Relaxed structures from a DFT study of interstitial H in amorphous In-Ga oxide (In:Ga = 1:2)

They can include metastable forms and reference structures, such as a clean host or a free molecule. Learned potentials proposed many of the starting structures, and made any amorphous part.

A periodic cell (Ga48HIn24O108, charge +1), relaxed in r2SCAN:
181
Lattice="13.1812 0 0 0 13.1812 0 0 0 13.1812" pbc="T T T"
In 1.323 8.652 0.074
O 5.885 10.784 0.053
Ga 8.237 0.588 0.219
In 3.72 10.83 0.206
O 7.857 8.69 0.323
O 2.9 4.457 0.372
O 1.599 1.883 0.467
O 7.894 5.211 0.656
Ga 9.552 8.841 0.862
O 8.537 12.089 0.9
Ga 4.851 0.599 0.971
In 6.909 3.369 1.044
O 5.327 7.136 1.01
O 8.7 2.155 1.072
O 3.297 12.752 1.064
In 11.242 6.597 1.34
O 1.708 10.516 1.353
Ga 10.552 11.828 1.363
Ga 6.897 11.424 1.463
O 4.762 2.34 1.606
Ga 0.756 12.075 1.613
In 7.345 6.929 1.716
In 10.724 2.166 1.851
O 9.428 7.384 2
O 2.165 8.037 2.032
O 12.315 11.279 1.982
Ga 2.467 4.749 2.112
O 10.094 10.126 2.077
Ga 1.255 1.979 2.251
O 12.733 2.775 2.309
O 0.701 5.466 2.34
O 12.502 7.962 2.28
O 4.214 10.069 2.264
O 5.726 12.614 2.315
O 10.486 0.136 2.446
O 10.918 4.977 2.734
In 4.279 7.775 2.719
O 7.443 10.189 2.73
O 1.068 0.254 2.872
H 6.834 9.445 2.978
Ga 12.141 9.707 2.957
O 2.411 3.146 3.11
O 6.611 3.517 3.086
Ga 0.886 7.27 3.091
Ga 2.331 9.894 3.1
Ga 12.64 4.382 3.189
O 3.522 5.784 3.199
O 6.299 7.901 3.37
Ga 4.601 11.514 3.373
In 4.671 2.693 3.634
Ga 9.128 10.158 3.731
O 8.042 5.891 3.908
O 0.615 9.619 3.888
O 10.251 2.265 3.958
O 2.861 11.618 4.01
Ga 9.673 0.315 4.149
O 7.924 1.001 4.102
Ga 9.832 5.633 4.153
O 3.339 8.833 4.338
In 8.11 3.098 4.373
O 11.088 9.891 4.488
O 8.906 11.75 4.588
Ga 1.713 12.947 4.573
Ga 7.416 7.421 4.729
O 8.768 8.656 4.732
O 5.069 0.922 4.821
O 1.183 6.71 4.803
O 5.822 11.419 4.757
O 10.871 6.876 4.933
Ga 6.69 13.1 4.864
O 12.488 4.389 5.016
O 4.498 3.965 5.241
In 2.95 5.439 5.207
O 9.602 4.214 5.431
Ga 11.266 3.009 5.48
O 0.294 12.227 5.454
O 2.406 1.121 5.626
O 12.694 1.761 5.603
Ga 10.448 8.537 5.745
O 10.351 0.266 5.919
In 12.641 6.355 5.917
In 13.067 10.195 5.854
Ga 3.143 8.702 6.125
Ga 12.155 0.027 6.308
O 7.312 3.239 6.357
O 3.796 6.956 6.368
Ga 4.037 0.796 6.461
O 6.909 7.585 6.513
O 12.179 8.431 6.518
Ga 5.525 3.622 6.719
O 1.918 4.405 6.678
O 7.234 12.747 6.672
In 1.078 2.486 6.774
O 1.672 9.548 6.809
In 5.618 11.061 6.788
In 9.314 11.722 6.759
O 9.51 9.61 7.036
O 11.666 11.387 7.146
O 4.511 9.359 7.236
Ga 8.956 3.551 7.296
Ga 5.381 6.843 7.315
O 5.045 2.001 7.424
O 10.847 3.248 7.351
O 4.276 12.453 7.46
Ga 8.035 8.724 7.668
O 5.292 5.048 7.826
O 0.077 6.442 7.884
O 10.471 7.089 7.913
O 12.212 0.755 8.041
O 7.173 10.354 8.048
O 8.861 1.777 8.064
In 6.864 1.099 8.164
Ga 1.254 5.107 8.289
O 2.042 1.546 8.405
Ga 12.092 7.843 8.443
O 0.221 3.572 8.516
Ga 10.427 0.986 8.607
Ga 1.452 9.904 8.644
O 8.572 4.708 8.684
O 12.835 9.569 8.889
O 1.729 11.728 8.87
O 9.883 12.375 8.93
Ga 11.662 3.621 8.982
Ga 11.6 11.029 8.989
O 5.259 7.396 9.084
O 8.113 7.628 9.071
Ga 4.326 8.986 9.123
In 0.597 0.236 9.315
Ga 9.604 6.243 9.282
O 2.387 5.604 9.562
O 2.618 8.959 9.604
In 3.625 12.115 9.648
O 6.633 2.541 9.715
Ga 6.773 11.171 9.681
In 4.448 5.263 9.823
O 5.037 10.559 9.838
O 6.75 12.967 9.802
O 4.213 0.883 9.919
O 11.005 5.017 9.916
Ga 2.843 2.085 10.001
O 11.048 2.111 10.029
Ga 7.601 3.992 10.126
O 11.879 7.551 10.331
O 12.389 12.208 10.324
Ga 7.027 7.05 10.411
O 10.624 10.162 10.366
O 6.416 5.329 10.523
O 3.452 3.556 10.927
O 1.405 1.259 11.039
O 8.798 6.427 11.075
O 7.865 10.63 11.057
In 9.581 11.871 11.065
In 5.814 1.333 11.204
In 12.199 5.845 11.443
Ga 11.613 8.987 11.408
O 8.809 3.595 11.543
O 0.332 4.22 11.492
O 6.053 8.225 11.485
Ga 10.047 2.223 11.591
O 3.942 6.225 11.632
O 9.068 0.645 11.727
In 2.066 5.4 11.739
O 2.993 11.944 11.691
O 13.141 9.834 12.1
Ga 12.686 11.621 12.06
In 0.105 2.393 12.347
Ga 6.927 9.629 12.278
Ga 9.081 5.239 12.435
O 3.972 1.357 12.504
O 5.868 3.278 12.459
O 0.653 6.805 12.536
Ga 2.369 0.293 12.62
Ga 4.62 7.577 12.564
O 3.342 8.893 12.717
O 10.93 11.761 12.732
Ga 4.055 3.193 12.845
O 11.315 2.176 12.948
O 10.857 5.316 12.963
O 10.913 8.296 12.975
O 6.438 0.527 13.069
O 0.54 12.745 13.075

A periodic cell (Ga48HIn24O108, charge +1), relaxed in HSE06:
181
Lattice="13.1812 0 0 0 13.1812 0 0 0 13.1812" pbc="T T T"
In 1.344 8.66 0.055
O 5.88 10.776 0.051
Ga 8.226 0.582 0.204
In 3.721 10.843 0.214
O 7.847 8.701 0.308
O 2.915 4.45 0.364
O 1.567 1.867 0.482
O 7.883 5.218 0.648
Ga 9.534 8.855 0.856
O 8.524 12.092 0.894
Ga 4.857 0.61 0.969
O 5.31 7.149 1
O 8.702 2.142 1.062
In 6.924 3.369 1.053
O 3.31 12.762 1.059
In 11.207 6.622 1.357
O 1.715 10.52 1.358
Ga 10.546 11.817 1.358
Ga 6.891 11.418 1.457
O 4.803 2.335 1.626
Ga 0.745 12.063 1.622
In 7.327 6.942 1.684
In 10.725 2.132 1.847
O 9.394 7.397 1.982
O 2.157 8.043 2.02
O 12.306 11.261 1.973
Ga 2.482 4.715 2.108
O 10.073 10.132 2.071
Ga 1.241 1.963 2.265
O 12.718 2.762 2.323
O 0.714 5.428 2.328
O 12.494 7.94 2.318
O 4.211 10.071 2.268
O 5.724 12.605 2.306
O 10.481 0.122 2.441
O 10.924 5.016 2.745
In 4.273 7.776 2.714
O 7.434 10.193 2.732
O 1.064 0.238 2.889
H 6.84 9.439 2.962
Ga 12.157 9.7 2.967
O 2.423 3.119 3.094
O 6.643 3.504 3.09
Ga 0.9 7.218 3.051
Ga 2.329 9.899 3.101
Ga 12.628 4.379 3.181
O 3.502 5.787 3.196
O 6.3 7.885 3.347
Ga 4.608 11.514 3.373
In 4.707 2.685 3.638
Ga 9.126 10.156 3.729
O 10.266 2.258 3.949
O 8.054 5.889 3.927
O 0.615 9.678 3.896
O 2.873 11.624 4.012
Ga 9.684 0.309 4.15
O 7.94 0.996 4.131
Ga 9.834 5.625 4.178
O 3.329 8.825 4.325
In 8.122 3.083 4.384
O 11.084 9.882 4.478
O 8.922 11.746 4.589
Ga 1.72 12.937 4.591
Ga 7.418 7.421 4.712
O 8.767 8.654 4.72
O 5.093 0.929 4.829
O 1.178 6.698 4.776
O 5.818 11.43 4.766
Ga 6.705 13.096 4.886
O 12.475 4.403 5.004
O 10.846 6.865 4.987
O 4.496 3.953 5.234
In 2.955 5.437 5.203
O 9.609 4.189 5.426
Ga 11.276 3.014 5.484
O 0.305 12.234 5.492
O 12.707 1.777 5.641
O 2.419 1.105 5.652
Ga 10.442 8.547 5.746
O 10.373 0.252 5.907
In 12.648 6.379 5.895
In 13.062 10.203 5.858
Ga 3.134 8.707 6.112
Ga 12.165 0.039 6.325
O 7.317 3.269 6.35
O 3.788 6.961 6.351
Ga 4.063 0.792 6.459
O 6.891 7.59 6.492
O 12.172 8.444 6.514
Ga 5.529 3.623 6.713
O 1.921 4.408 6.672
In 9.343 11.72 6.744
O 7.253 12.729 6.683
In 1.099 2.492 6.79
O 1.668 9.558 6.801
In 5.615 11.06 6.786
O 9.475 9.614 7.018
O 4.497 9.369 7.217
O 11.65 11.383 7.153
Ga 8.953 3.538 7.299
Ga 5.372 6.843 7.297
O 5.08 1.993 7.418
O 10.839 3.246 7.352
O 4.298 12.458 7.466
Ga 8.014 8.717 7.662
O 5.266 5.051 7.809
O 0.081 6.455 7.854
O 8.861 1.757 8.037
O 10.472 7.119 7.957
O 12.207 0.735 8.064
O 7.133 10.326 8.055
In 6.877 1.079 8.176
Ga 1.244 5.118 8.276
O 2.018 1.566 8.435
O 0.206 3.594 8.501
Ga 12.102 7.845 8.451
Ga 10.423 0.981 8.618
Ga 1.453 9.918 8.635
O 8.585 4.686 8.698
O 12.839 9.577 8.879
O 1.745 11.737 8.884
O 9.885 12.374 8.946
Ga 11.651 3.628 8.978
O 8.087 7.602 9.048
Ga 11.605 11.032 8.998
O 5.234 7.397 9.062
Ga 4.318 8.993 9.099
In 0.603 0.234 9.326
Ga 9.6 6.233 9.284
O 2.37 5.587 9.565
O 2.615 8.961 9.58
O 6.674 2.508 9.738
Ga 6.761 11.163 9.674
In 3.63 12.118 9.666
In 4.429 5.291 9.804
O 5.024 10.557 9.832
O 6.723 12.955 9.796
O 4.198 0.884 9.936
O 11.023 5.031 9.921
Ga 2.834 2.086 10.024
O 11.025 2.125 10.024
Ga 7.598 3.987 10.136
O 11.929 7.559 10.349
O 12.411 12.198 10.327
Ga 7.022 7.037 10.403
O 10.639 10.166 10.38
O 6.398 5.322 10.49
O 3.467 3.564 10.915
O 7.858 10.637 11.05
O 1.391 1.267 11.053
O 8.782 6.417 11.065
In 9.581 11.861 11.066
In 5.803 1.33 11.203
Ga 11.622 8.986 11.419
O 8.82 3.603 11.546
O 0.334 4.234 11.526
In 12.207 5.852 11.455
O 6.056 8.216 11.477
Ga 10.045 2.221 11.597
O 3.934 6.235 11.622
O 9.082 0.635 11.729
In 2.068 5.407 11.741
O 3.007 11.96 11.703
O 13.14 9.835 12.12
Ga 12.684 11.62 12.067
Ga 6.917 9.632 12.263
In 0.108 2.407 12.359
Ga 9.081 5.245 12.435
O 3.963 1.382 12.514
O 5.888 3.272 12.472
O 0.677 6.817 12.528
Ga 2.367 0.298 12.636
Ga 4.613 7.587 12.551
O 3.349 8.912 12.713
O 10.926 11.766 12.728
Ga 4.075 3.216 12.813
O 11.32 2.187 12.947
O 10.852 5.362 12.964
O 10.904 8.314 12.984
O 6.429 0.522 13.051
O 0.546 12.726 13.085

A periodic cell (Ga48HIn24O108, charge +1), relaxed in r2SCAN:
181
Lattice="13.1812 0 0 0 13.1812 0 0 0 13.1812" pbc="T T T"
O 5.909 10.727 0.129
In 1.284 8.691 0.191
Ga 8.22 0.587 0.251
In 3.729 10.851 0.264
O 2.888 4.483 0.434
O 7.972 8.691 0.384
O 1.59 1.898 0.495
O 7.872 5.262 0.653
Ga 9.691 8.706 0.93
O 8.53 12.083 0.928
Ga 4.853 0.625 1.019
In 11.859 6.515 1.03
O 5.267 7.277 1.003
O 8.689 2.165 1.07
In 6.926 3.401 1.099
O 3.305 12.768 1.132
O 1.684 10.548 1.43
Ga 10.506 11.821 1.402
Ga 6.902 11.427 1.52
In 7.267 7.012 1.626
O 4.749 2.359 1.663
Ga 0.725 12.105 1.662
In 10.724 2.167 1.872
O 9.465 7.24 2.025
O 12.286 11.305 2.035
O 2.187 8.062 2.094
O 10.08 10.082 2.098
Ga 2.445 4.792 2.175
Ga 1.256 2.013 2.283
O 12.743 2.804 2.325
O 12.552 8.035 2.268
O 4.202 10.124 2.328
O 0.685 5.536 2.386
O 5.741 12.646 2.352
O 10.444 0.139 2.482
O 11.1 5.122 2.538
In 4.298 7.779 2.8
O 1.057 0.284 2.905
O 7.401 10.216 2.853
Ga 12.145 9.735 2.999
O 6.617 3.557 3.131
O 2.392 3.182 3.154
Ga 12.645 4.391 3.249
Ga 0.898 7.382 3.215
Ga 2.352 9.925 3.155
O 3.508 5.805 3.26
O 6.282 7.507 3.43
Ga 4.556 11.618 3.401
Ga 9.931 6.2 3.513
H 6.797 10.364 3.613
In 4.707 2.715 3.688
Ga 9.156 10.149 3.782
O 10.239 2.355 3.919
O 0.622 9.566 3.942
O 8.268 5.702 4.085
O 2.84 11.646 4.08
Ga 9.62 0.4 4.176
O 7.905 1.118 4.199
O 3.347 8.849 4.391
In 8.164 3.372 4.452
O 11.069 9.89 4.512
O 8.904 11.765 4.616
Ga 1.67 12.972 4.609
O 8.784 8.541 4.652
O 5.854 11.411 4.739
O 5.011 0.879 4.841
O 10.93 6.92 4.839
Ga 7.465 7.242 4.765
O 1.167 6.707 4.879
Ga 6.692 13.165 4.909
O 12.461 4.351 5.067
O 4.46 3.957 5.297
In 2.933 5.436 5.261
O 0.253 12.199 5.442
O 12.68 1.75 5.629
Ga 11.211 2.966 5.557
O 2.361 1.115 5.685
O 9.647 4.004 5.777
Ga 10.429 8.503 5.759
O 10.335 0.321 5.941
In 12.584 6.303 5.931
In 13.047 10.18 5.907
Ga 3.134 8.704 6.176
Ga 12.141 0.014 6.314
O 7.225 3.239 6.406
O 3.769 6.959 6.429
Ga 3.991 0.784 6.502
O 6.891 7.541 6.518
O 12.156 8.412 6.534
O 1.899 4.398 6.728
O 7.199 12.731 6.707
In 1.042 2.478 6.834
Ga 5.475 3.614 6.788
O 1.664 9.562 6.843
In 5.628 11.071 6.798
In 9.318 11.747 6.776
O 9.423 9.603 6.966
O 11.6 11.362 7.123
O 4.512 9.375 7.263
Ga 8.903 3.416 7.385
Ga 5.366 6.825 7.355
O 4.977 1.987 7.474
O 4.283 12.447 7.5
O 10.873 2.864 7.56
Ga 7.994 8.708 7.669
O 5.212 5.043 7.89
O 0.025 6.418 7.896
O 10.43 7.129 7.922
O 12.274 0.638 8.072
O 7.136 10.324 8.101
In 6.77 1.068 8.229
O 8.755 1.704 8.199
Ga 1.238 5.122 8.322
Ga 12.077 7.863 8.433
O 2.046 1.549 8.452
Ga 10.467 1.067 8.559
O 0.239 3.572 8.588
O 8.519 4.651 8.725
Ga 1.446 9.904 8.684
O 12.815 9.613 8.868
O 1.769 11.71 8.933
O 9.929 12.395 8.944
Ga 11.578 11.081 8.999
Ga 11.683 3.549 9.052
O 5.24 7.398 9.126
O 8.057 7.585 9.054
Ga 4.305 8.988 9.139
Ga 9.521 6.21 9.222
In 0.631 0.209 9.37
O 2.313 5.622 9.646
O 2.592 8.893 9.598
Ga 6.75 11.131 9.738
In 3.656 12.125 9.706
O 6.563 2.542 9.774
O 10.97 5.016 9.81
In 4.392 5.296 9.882
O 5.011 10.526 9.914
O 6.673 12.927 9.855
O 4.193 0.901 9.977
Ga 2.831 2.11 10.046
O 11.101 2.059 10.129
Ga 7.55 3.981 10.186
O 12.002 7.578 10.323
Ga 7.006 7.042 10.441
O 10.63 10.156 10.386
O 12.405 12.193 10.371
O 6.369 5.333 10.58
O 3.421 3.581 10.996
O 1.403 1.264 11.086
O 8.79 6.425 11.066
O 7.877 10.62 11.099
In 9.59 11.882 11.074
In 5.793 1.333 11.267
In 12.165 5.796 11.29
Ga 11.646 8.993 11.405
O 0.308 4.215 11.544
Ga 10.021 2.208 11.629
O 8.801 3.6 11.573
O 6.08 8.226 11.55
O 3.853 6.289 11.677
O 9.039 0.633 11.756
In 2.021 5.379 11.827
O 3.015 11.97 11.755
O 13.149 9.84 12.148
Ga 12.674 11.627 12.108
Ga 6.989 9.611 12.348
In 0.072 2.357 12.375
O 5.86 3.29 12.529
Ga 9.091 5.261 12.453
O 3.966 1.378 12.562
Ga 4.556 7.663 12.557
Ga 2.368 0.311 12.674
O 3.26 8.953 12.72
O 0.463 6.769 12.777
O 10.917 11.748 12.771
Ga 4.05 3.209 12.92
O 10.887 5.291 12.859
O 11.295 2.154 12.99
O 10.996 8.221 12.97
O 6.42 0.502 13.106
O 0.53 12.757 13.117

A periodic cell (Ga48HIn24O108, charge +1), relaxed in HSE06:
181
Lattice="13.1812 0 0 0 13.1812 0 0 0 13.1812" pbc="T T T"
O 5.909 10.717 0.13
Ga 8.206 0.582 0.235
In 1.303 8.707 0.183
In 3.733 10.862 0.273
O 2.902 4.477 0.424
O 7.96 8.684 0.372
O 1.557 1.881 0.51
O 7.861 5.264 0.646
Ga 9.67 8.71 0.935
O 8.516 12.09 0.925
Ga 4.853 0.637 1.019
In 11.856 6.556 1.011
O 5.252 7.285 0.996
O 8.687 2.152 1.058
In 6.938 3.397 1.103
O 3.313 12.777 1.126
O 1.689 10.549 1.435
Ga 10.496 11.809 1.397
Ga 6.897 11.424 1.518
In 7.25 7.013 1.603
O 4.79 2.355 1.683
Ga 0.713 12.091 1.67
In 10.72 2.131 1.865
O 9.431 7.252 2.029
O 12.274 11.283 2.022
O 2.189 8.069 2.087
O 10.048 10.09 2.088
Ga 2.469 4.747 2.173
Ga 1.236 1.994 2.296
O 12.725 2.793 2.333
O 12.567 8.018 2.307
O 4.199 10.129 2.33
O 5.736 12.639 2.342
O 0.713 5.495 2.374
O 10.441 0.126 2.479
O 11.125 5.188 2.526
In 4.298 7.777 2.799
O 1.048 0.265 2.922
O 7.387 10.236 2.869
Ga 12.176 9.73 3.016
O 2.4 3.148 3.138
O 6.649 3.55 3.131
Ga 12.632 4.391 3.229
Ga 0.931 7.299 3.164
Ga 2.35 9.928 3.161
O 3.486 5.807 3.26
O 6.28 7.474 3.41
Ga 4.565 11.616 3.401
Ga 9.932 6.227 3.511
H 6.799 10.412 3.631
In 4.754 2.702 3.695
Ga 9.152 10.149 3.777
O 10.253 2.354 3.906
O 0.628 9.648 3.958
O 8.29 5.7 4.105
O 2.856 11.655 4.082
Ga 9.629 0.399 4.177
O 7.921 1.118 4.227
O 3.348 8.844 4.38
In 8.177 3.379 4.458
O 11.062 9.883 4.495
O 8.777 8.543 4.643
O 8.918 11.763 4.619
Ga 1.68 12.963 4.627
Ga 7.466 7.239 4.75
O 5.858 11.421 4.745
O 5.04 0.886 4.85
O 1.169 6.701 4.857
O 10.906 6.919 4.868
Ga 6.713 13.162 4.931
O 12.445 4.371 5.044
O 4.455 3.94 5.29
In 2.94 5.432 5.262
O 0.271 12.212 5.49
Ga 11.225 2.972 5.554
O 2.377 1.102 5.708
O 12.697 1.771 5.667
O 9.654 3.976 5.78
Ga 10.425 8.519 5.752
O 10.36 0.306 5.928
In 12.59 6.327 5.902
In 13.05 10.19 5.916
Ga 3.129 8.71 6.164
Ga 12.154 0.031 6.332
O 7.227 3.287 6.394
O 3.766 6.964 6.411
Ga 4.019 0.777 6.498
O 6.879 7.537 6.5
O 12.147 8.426 6.531
O 1.901 4.405 6.727
O 7.216 12.71 6.718
In 1.068 2.485 6.848
Ga 5.477 3.613 6.784
O 1.664 9.567 6.841
In 5.631 11.07 6.798
In 9.349 11.742 6.76
O 9.395 9.604 6.949
O 11.591 11.356 7.133
O 4.504 9.383 7.244
Ga 5.359 6.822 7.341
Ga 8.898 3.405 7.382
O 5.016 1.976 7.468
O 4.304 12.448 7.503
O 10.865 2.85 7.564
Ga 7.98 8.697 7.662
O 5.178 5.044 7.876
O 0.022 6.429 7.863
O 10.426 7.158 7.965
O 12.266 0.619 8.096
O 7.104 10.295 8.107
In 6.781 1.044 8.244
O 8.751 1.683 8.162
Ga 1.221 5.134 8.312
Ga 12.081 7.864 8.435
O 2.021 1.567 8.482
Ga 10.461 1.063 8.567
O 0.222 3.592 8.573
O 8.53 4.628 8.736
Ga 1.447 9.914 8.679
O 12.818 9.615 8.862
O 1.783 11.716 8.95
Ga 11.671 3.546 9.044
O 8.029 7.559 9.034
Ga 11.582 11.083 9.008
O 9.931 12.391 8.958
O 5.216 7.397 9.106
Ga 4.299 8.995 9.114
Ga 9.512 6.2 9.222
In 0.635 0.205 9.379
O 2.593 8.899 9.579
O 2.288 5.611 9.653
Ga 6.74 11.118 9.733
In 3.661 12.125 9.723
O 6.602 2.505 9.797
O 10.98 5.021 9.804
In 4.365 5.324 9.866
O 5 10.525 9.904
O 6.645 12.91 9.853
O 4.177 0.9 9.993
Ga 2.819 2.108 10.07
O 11.078 2.068 10.126
Ga 7.544 3.976 10.194
O 12.042 7.578 10.336
Ga 6.994 7.028 10.431
O 10.645 10.158 10.402
O 12.426 12.18 10.374
O 6.345 5.324 10.547
O 3.429 3.59 10.983
O 1.386 1.27 11.099
O 8.768 6.411 11.055
O 7.871 10.622 11.096
In 9.59 11.871 11.075
In 5.778 1.327 11.267
In 12.161 5.792 11.286
Ga 11.658 8.987 11.413
O 6.079 8.217 11.543
Ga 10.016 2.204 11.635
O 8.806 3.604 11.575
O 0.308 4.233 11.579
O 3.835 6.303 11.669
O 9.049 0.622 11.757
In 2.016 5.392 11.836
O 3.033 11.984 11.767
Ga 12.669 11.624 12.115
O 13.145 9.839 12.167
Ga 6.982 9.608 12.339
In 0.073 2.373 12.387
O 5.876 3.285 12.539
Ga 9.085 5.263 12.45
Ga 4.549 7.672 12.55
O 3.953 1.402 12.573
Ga 2.365 0.313 12.689
O 3.266 8.971 12.721
O 0.468 6.789 12.791
O 10.912 11.757 12.767
Ga 4.067 3.232 12.883
O 10.879 5.335 12.85
O 11.298 2.167 12.988
O 10.989 8.241 12.985
O 6.408 0.5 13.09
O 0.536 12.734 13.126

A periodic cell (Ga48HIn24O108, charge -1), relaxed in r2SCAN:
181
Lattice="13.1812 0 0 0 13.1812 0 0 0 13.1812" pbc="T T T"
O 5.913 10.741 0.021
Ga 4.076 3.102 0.129
Ga 8.204 0.569 0.238
O 8.039 8.627 0.196
In 1.291 8.693 0.163
In 3.75 10.81 0.19
O 1.658 1.839 0.545
O 2.992 4.514 0.548
O 7.936 5.323 0.625
O 5.228 7.25 0.931
O 8.527 12.078 0.918
Ga 4.883 0.514 1.048
In 11.935 6.527 0.961
Ga 9.678 8.74 0.967
O 3.319 12.71 1.047
O 8.696 2.134 1.082
In 7.059 3.48 1.08
O 1.7 10.541 1.365
Ga 10.495 11.796 1.404
In 7.242 7.102 1.54
Ga 6.912 11.31 1.488
Ga 0.742 12.095 1.63
O 4.625 2.207 1.764
In 10.732 2.13 1.876
O 12.301 11.287 1.982
O 9.366 7.295 2.058
O 2.187 8.052 2.098
O 10.069 10.091 2.178
Ga 1.272 1.993 2.32
O 12.75 2.775 2.328
Ga 2.4 4.825 2.256
O 12.484 8.026 2.324
O 4.213 10.044 2.251
O 5.758 12.556 2.328
O 0.668 5.555 2.416
O 10.461 0.11 2.489
O 11.079 5.127 2.459
O 7.27 9.986 2.628
In 4.303 7.743 2.78
O 1.083 0.246 2.907
Ga 12.108 9.749 3
O 6.621 3.52 3.1
Ga 2.383 9.91 3.098
O 2.371 3.192 3.194
Ga 12.609 4.394 3.201
Ga 0.862 7.463 3.247
O 3.506 5.8 3.321
O 6.267 7.341 3.397
Ga 4.688 11.421 3.405
Ga 9.947 6.218 3.462
In 4.707 2.728 3.738
Ga 8.747 10.156 3.653
O 10.251 2.343 3.91
O 0.671 9.554 3.885
O 2.922 11.62 4.008
O 8.334 5.665 4.133
Ga 9.625 0.353 4.16
O 7.931 1.111 4.184
In 8.187 3.353 4.443
O 3.414 8.881 4.37
O 8.79 8.575 4.618
O 11.236 9.982 4.593
O 8.852 11.735 4.584
Ga 1.758 12.927 4.599
Ga 7.501 7.231 4.71
O 10.964 6.97 4.76
O 5.875 11.466 4.798
Ga 6.716 -0.001 4.932
O 5.081 0.962 4.91
O 1.163 6.749 4.892
O 12.422 4.359 5.015
O 4.457 3.976 5.33
In 2.885 5.44 5.32
Ga 11.235 2.953 5.544
O 0.34 12.189 5.47
O 2.403 1.124 5.643
O 12.699 1.743 5.628
Ga 10.474 8.585 5.646
O 9.668 3.964 5.785
O 10.378 0.251 5.898
In 12.563 6.295 5.924
In 13.066 10.154 5.872
Ga 3.164 8.707 6.147
Ga 12.191 13.171 6.311
O 7.266 3.155 6.398
O 3.828 6.97 6.394
Ga 4.006 0.828 6.527
O 6.941 7.575 6.465
O 12.142 8.407 6.551
O 1.781 4.433 6.735
O 7.244 12.764 6.729
In 1.043 2.501 6.849
Ga 5.535 3.614 6.768
O 1.681 9.539 6.82
In 5.658 11.094 6.813
In 9.348 11.717 6.752
O 9.475 9.597 6.946
O 4.536 9.398 7.228
O 11.663 11.357 7.154
Ga 5.435 6.832 7.295
Ga 8.948 3.413 7.4
O 4.98 2.032 7.525
O 4.302 12.474 7.502
O 10.931 2.858 7.564
Ga 8.046 8.7 7.635
O 5.442 5.068 7.839
O 0.031 6.41 7.85
O 10.444 7.011 7.857
O 12.3 0.639 8.064
O 7.186 10.334 8.073
In 6.801 1.103 8.237
O 8.797 1.712 8.222
O 2.056 1.451 8.381
Ga 12.053 7.808 8.425
Ga 1.266 5.212 8.523
Ga 10.498 1.047 8.572
H 2.945 5.527 8.646
O 0.339 3.536 8.702
O 8.552 4.648 8.726
Ga 1.46 9.84 8.671
O 12.837 9.543 8.917
O 1.791 11.648 8.931
O 9.932 12.391 8.924
O 8.117 7.624 9.049
Ga 11.609 11.03 9.003
Ga 11.752 3.512 9.065
O 5.315 7.418 9.063
Ga 4.348 8.987 9.093
Ga 9.609 6.196 9.256
In 0.649 0.149 9.352
O 2.639 8.812 9.525
Ga 6.77 11.157 9.698
In 3.686 12.152 9.656
O 6.602 2.564 9.815
In 4.409 5.259 9.787
O 6.619 12.946 9.837
O 10.996 4.931 9.856
O 5.032 10.535 9.86
O 4.161 0.941 9.98
Ga 2.773 2.127 9.967
O 11.119 2.018 10.143
Ga 7.591 4.023 10.195
O 1.053 5.895 10.232
O 11.676 7.538 10.296
Ga 6.993 7.036 10.357
O 10.624 10.174 10.386
O 12.407 12.177 10.362
O 6.345 5.327 10.572
O 3.248 3.698 10.73
O 8.747 6.366 11.006
O 1.407 1.236 11.063
O 7.883 10.633 11.054
In 9.597 11.892 11.057
In 12.379 5.763 11.18
In 5.737 1.406 11.279
Ga 11.598 8.96 11.404
O 3.754 6.299 11.507
O 6.054 8.205 11.492
Ga 10.02 2.195 11.625
O 8.801 3.594 11.617
O 9.007 0.63 11.733
O 3.038 11.965 11.693
In 2.018 5.232 11.941
O 0.241 4.144 12.139
O 13.143 9.82 12.085
Ga 12.659 11.596 12.099
Ga 6.982 9.592 12.268
Ga 9.168 5.301 12.423
O 3.959 1.425 12.549
In 0.058 2.19 12.46
Ga 4.52 7.6 12.464
Ga 2.408 0.297 12.631
O 5.79 3.342 12.664
O 3.258 8.924 12.662
O 10.94 5.393 12.756
O 10.908 11.747 12.767
O 0.467 6.828 12.879
O 11.253 2.021 13.011
O 11.022 8.308 13.042
O 6.404 0.541 13.091
O 0.519 12.764 13.084
